Relaxed structures from a DFT study of an adatom of Pd on free-standing monolayer h-BN

They can include metastable forms and reference structures, such as a clean host or a free molecule. Learned potentials proposed many of the starting structures, and made any amorphous part.

A slab (B81N81Pd, charge -2), relaxed in r2SCAN+rVV10:
163
Lattice="22.4948 0 0 -11.2474 19.4811 0 0 0 16" pbc="T T F"
N 2.492 1.447 6.92
B 4.993 0.003 7.022
B 7.491 0.003 6.998
B 9.99 0.003 6.98
B 12.49 0.003 6.969
B 14.989 0.003 6.969
B 17.489 0.003 6.98
B 19.988 0.003 6.998
B 22.486 0.003 7.024
N -0.018 1.443 7.033
N 5.002 1.443 7.03
N 7.495 1.446 7.006
N 9.992 1.446 6.986
N 12.49 1.447 6.974
N 14.989 1.447 6.973
N 17.487 1.446 6.985
N 19.984 1.446 7.006
B 6.239 2.166 7.025
B 8.739 2.167 6.999
B 11.239 2.168 6.981
B 13.739 2.168 6.975
B 16.239 2.168 6.981
B 18.739 2.167 6.999
B 21.24 2.165 7.026
N -1.258 3.612 7.027
N 1.24 3.622 7.033
N 3.743 3.622 7.032
N 6.242 3.613 7.026
N 8.741 3.612 7.001
N 11.24 3.611 6.984
N 13.739 3.611 6.978
N 16.238 3.611 6.984
N 18.737 3.612 7.001
B -0.004 4.333 7.026
B 2.492 4.335 7.024
B 4.988 4.333 7.025
B 7.487 4.331 7.011
B 9.988 4.332 6.992
B 12.489 4.332 6.981
B 14.989 4.332 6.981
B 17.49 4.332 6.992
B 19.992 4.331 7.012
N -2.507 5.777 7.002
N -0.008 5.781 7.006
N 2.492 5.783 7.001
N 4.992 5.781 7.006
N 7.491 5.777 7.001
N 9.99 5.776 6.989
N 12.49 5.776 6.981
N 14.989 5.776 6.981
N 17.488 5.776 6.989
B -1.255 6.497 6.999
B 1.243 6.498 6.998
B 3.741 6.498 6.998
B 6.239 6.498 6.998
B 8.738 6.497 6.992
B 11.238 6.497 6.984
B 13.739 6.497 6.981
B 16.24 6.497 6.984
B 18.74 6.497 6.992
N -3.757 7.941 6.984
N -1.257 7.943 6.985
N 1.242 7.945 6.984
N 3.742 7.945 6.984
N 6.241 7.943 6.985
N 8.74 7.941 6.984
N 11.24 7.941 6.981
N 13.739 7.941 6.98
N 16.239 7.941 6.981
B -2.506 8.662 6.981
B -0.007 8.663 6.98
B 2.492 8.663 6.978
B 4.991 8.663 6.98
B 7.49 8.662 6.981
B 9.989 8.662 6.981
B 12.489 8.663 6.981
B 14.989 8.663 6.981
B 17.489 8.662 6.981
N -5.006 10.106 6.978
N -2.507 10.106 6.974
N -0.007 10.107 6.97
N 2.492 10.108 6.967
N 4.991 10.107 6.969
N 7.491 10.106 6.974
N 9.99 10.106 6.978
N 12.489 10.106 6.982
N 14.989 10.105 6.982
B -3.756 10.828 6.976
B -1.256 10.827 6.969
B 1.243 10.827 6.965
B 3.742 10.827 6.965
B 6.241 10.827 6.969
B 8.74 10.827 6.975
B 11.239 10.828 6.981
B 13.739 10.829 6.984
B 16.239 10.828 6.982
N -6.256 12.27 6.985
N -3.756 12.27 6.974
N -1.257 12.27 6.965
N 1.243 12.271 6.958
N 3.741 12.271 6.958
N 6.24 12.27 6.964
N 8.74 12.27 6.974
N 11.239 12.27 6.985
N 13.739 12.27 6.99
B -5.006 12.993 6.982
B -2.506 12.992 6.97
B -0.007 12.992 6.96
B 2.492 12.992 6.957
B 4.991 12.992 6.96
B 7.49 12.992 6.969
B 9.99 12.993 6.982
B 12.489 12.994 6.993
B 14.989 12.994 6.993
N -7.505 14.434 7.003
N -5.005 14.433 6.987
N -2.505 14.434 6.97
N -0.007 14.434 6.959
N 2.492 14.435 6.954
N 4.991 14.434 6.958
N 7.489 14.434 6.97
N 9.988 14.433 6.986
N 12.489 14.434 7.002
B -6.255 15.158 7
B -3.756 15.157 6.981
B -1.257 15.156 6.965
B 1.243 15.156 6.957
B 3.742 15.156 6.956
B 6.241 15.156 6.965
B 8.74 15.156 6.98
B 11.239 15.158 6.999
B 13.739 15.161 7.012
N -8.756 16.598 7.027
N -6.253 16.596 7.007
N -3.753 16.597 6.985
N -1.255 16.598 6.968
N 1.243 16.598 6.959
N 3.741 16.598 6.958
N 6.239 16.598 6.967
N 8.737 16.597 6.984
N 11.236 16.596 7.007
B -7.504 17.324 7.026
B -5.006 17.321 6.999
B -2.506 17.32 6.979
B -0.007 17.32 6.965
B 2.492 17.32 6.96
B 4.991 17.32 6.965
B 7.49 17.32 6.978
B 9.989 17.321 6.998
B 12.488 17.324 7.026
N -10.014 18.757 7.033
N -7.497 18.757 7.03
N -5.001 18.761 7
N -2.504 18.762 6.984
N -0.006 18.763 6.97
N 2.492 18.763 6.964
N 4.99 18.763 6.969
N 7.488 18.762 6.984
N 9.985 18.761 7.001
B 2.492 0.002 7.091
B 1.24 2.17 7.091
B 3.744 2.17 7.09
Pd 2.497 1.441 9.08
